Relaxed structures from a DFT study of gaseous TaCl4(OtBu); name: (tert-butoxo)tetrachlorotantalum

They can include metastable forms and fragments. An ion may have rearranged or come apart. Learned potentials proposed many of the starting structures.

The neutral form of TaCl4(OtBu) (4 C, 4 Cl, 9 H, 1 O and 1 Ta atoms, singlet), relaxed in ωB97X-D3(BJ):
19
pbc="F F F"
Ta -0.784 2.227 -0.798
Cl -0.54 2.413 -3.082
Cl -3.083 2.008 -1.125
Cl -1.229 3.76 0.864
Cl 1.476 2.828 -0.616
C 1.107 -1.042 -0.878
C 0.144 -0.663 0.242
C 0.87 -0.33 1.54
C -0.956 -1.699 0.439
O -0.523 0.559 -0.183
H 0.558 -1.212 -1.817
H 1.846 -0.244 -1.037
H 1.64 -1.968 -0.613
H 1.397 -1.223 1.91
H 1.607 0.47 1.375
H 0.155 -0.002 2.309
H -0.514 -2.653 0.762
H -1.503 -1.865 -0.501
H -1.669 -1.364 1.207

The cation of TaCl4(OtBu) (4 C, 4 Cl, 9 H, 1 O and 1 Ta atoms, charge +1, doublet), relaxed in ωB97X-D3(BJ):
19
pbc="F F F"
Ta -1.24 2.039 -0.695
Cl -1.97 2.88 1.256
Cl 0.309 3.896 -0.912
Cl -0.54 2.641 -2.94
Cl -3.149 1.194 -1.52
C 1.42 -1.007 -0.774
C 0.351 -0.644 0.242
C 0.907 -0.307 1.614
C -0.806 -1.627 0.281
O -0.25 0.646 -0.266
H 0.983 -1.168 -1.77
H 2.192 -0.227 -0.834
H 1.903 -1.944 -0.457
H 1.355 -1.214 2.047
H 1.689 0.463 1.547
H 0.111 0.037 2.292
H -0.433 -2.6 0.635
H -1.239 -1.772 -0.72
H -1.591 -1.29 0.975

The anion of TaCl4(OtBu) (4 C, 4 Cl, 9 H, 1 O and 1 Ta atoms, charge -1, doublet), relaxed in ωB97X-D3(BJ):
19
pbc="F F F"
Ta 0.657 2.345 -0.492
Cl 2.853 3.018 -1.064
Cl 0.409 1.47 -2.757
Cl -1.229 3.712 -0.896
Cl 0.927 3.426 1.661
C 0.82 -1.528 -0.58
C -0.126 -0.656 0.247
C -0.174 -1.113 1.706
C -1.527 -0.622 -0.369
O 0.391 0.668 0.246
H 0.886 -1.137 -1.606
H 1.828 -1.518 -0.137
H 0.458 -2.57 -0.612
H -0.566 -2.141 1.779
H 0.836 -1.086 2.145
H -0.82 -0.442 2.292
H -1.973 -1.63 -0.373
H -1.473 -0.247 -1.401
H -2.177 0.051 0.212
